Relaxed structures: In0.1875Al0.8125N/GaN on ZnO(0001)

Each layer is strained to the substrate's lattice, and an alloy is one quasirandom cell.

A superlattice of the two layers (Al20Ga24In4N48), relaxed in r2SCAN:
96
Lattice="6.456 0 0 -3.228 5.5911 0 0 0 30.6917" pbc="T T T"
N 3.228 1.711 0.668
N 0 1.865 0.746
N -1.48 4.742 0.668
N 1.479 4.743 0.668
Al 1.627 0.929 1.297
Al 4.828 0.929 1.297
Al 0 3.745 1.288
In 3.227 3.73 1.268
N 1.618 0.935 3.218
N 4.838 0.935 3.218
N 0 3.733 3.201
N 3.228 3.729 3.4
Al 0 1.874 3.782
Al 3.228 1.859 3.839
Al -1.601 4.663 3.816
Al 1.601 4.663 3.816
N 0 1.88 5.692
N 3.228 1.867 5.737
N -1.602 4.659 5.696
N 1.602 4.659 5.696
Al 1.607 0.917 6.242
Al 4.849 0.917 6.242
Al 0 3.75 6.276
Al 3.228 3.76 6.267
N 1.597 0.788 8.096
N 4.859 0.788 8.096
N 0 3.864 8.174
N 3.228 3.88 8.207
In 3.228 1.849 8.837
Al -1.594 4.681 8.807
Al 1.594 4.681 8.807
In 0 1.868 8.894
N -1.481 4.743 10.741
N 1.482 4.743 10.741
N 3.228 1.715 10.98
N 0 1.862 11.057
Al 1.628 0.903 11.517
Al 4.828 0.903 11.517
Al 0 3.768 11.462
In 3.228 3.767 11.459
N 1.616 0.903 13.424
N 4.84 0.903 13.424
N 0 3.745 13.391
N 3.228 3.726 13.595
Al 3.228 1.836 14.009
Al 0 1.858 13.952
Al -1.601 4.657 14.036
Al 1.601 4.657 14.036
N 3.228 1.845 15.904
N 0 1.862 15.868
N -1.602 4.656 15.92
N 1.602 4.656 15.92
Ga 1.61 0.93 16.529
Ga 4.847 0.93 16.529
Ga 0 3.714 16.542
Ga 3.228 3.718 16.513
N 1.611 0.93 18.493
N 4.845 0.93 18.493
N 0 3.719 18.501
N 3.228 3.722 18.484
Ga 0 1.858 19.114
Ga 3.228 1.861 19.103
Ga -1.617 4.654 19.103
Ga 1.617 4.654 19.103
N 0 1.861 21.075
N 3.228 1.862 21.068
N -1.615 4.657 21.068
N 1.615 4.657 21.068
Ga 1.616 0.929 21.682
Ga 4.84 0.929 21.682
Ga 0 3.728 21.681
Ga 3.228 3.726 21.681
N 1.616 0.93 23.646
N 4.84 0.93 23.646
N 0 3.729 23.646
N 3.228 3.727 23.646
Ga 0 1.864 24.249
Ga 3.228 1.865 24.262
Ga -1.615 4.658 24.263
Ga 1.615 4.658 24.263
N 0 1.865 26.208
N 3.228 1.867 26.228
N -1.616 4.658 26.229
N 1.616 4.658 26.229
Ga 1.608 0.936 26.829
Ga 4.848 0.936 26.829
Ga 0 3.721 26.831
Ga 3.228 3.728 26.855
N 1.603 0.939 28.787
N 4.852 0.939 28.787
N 0 3.717 28.79
N 3.228 3.729 28.839
Ga 3.228 1.836 29.405
Ga 0 1.864 29.442
Ga -1.59 4.676 29.406
Ga 1.59 4.676 29.406
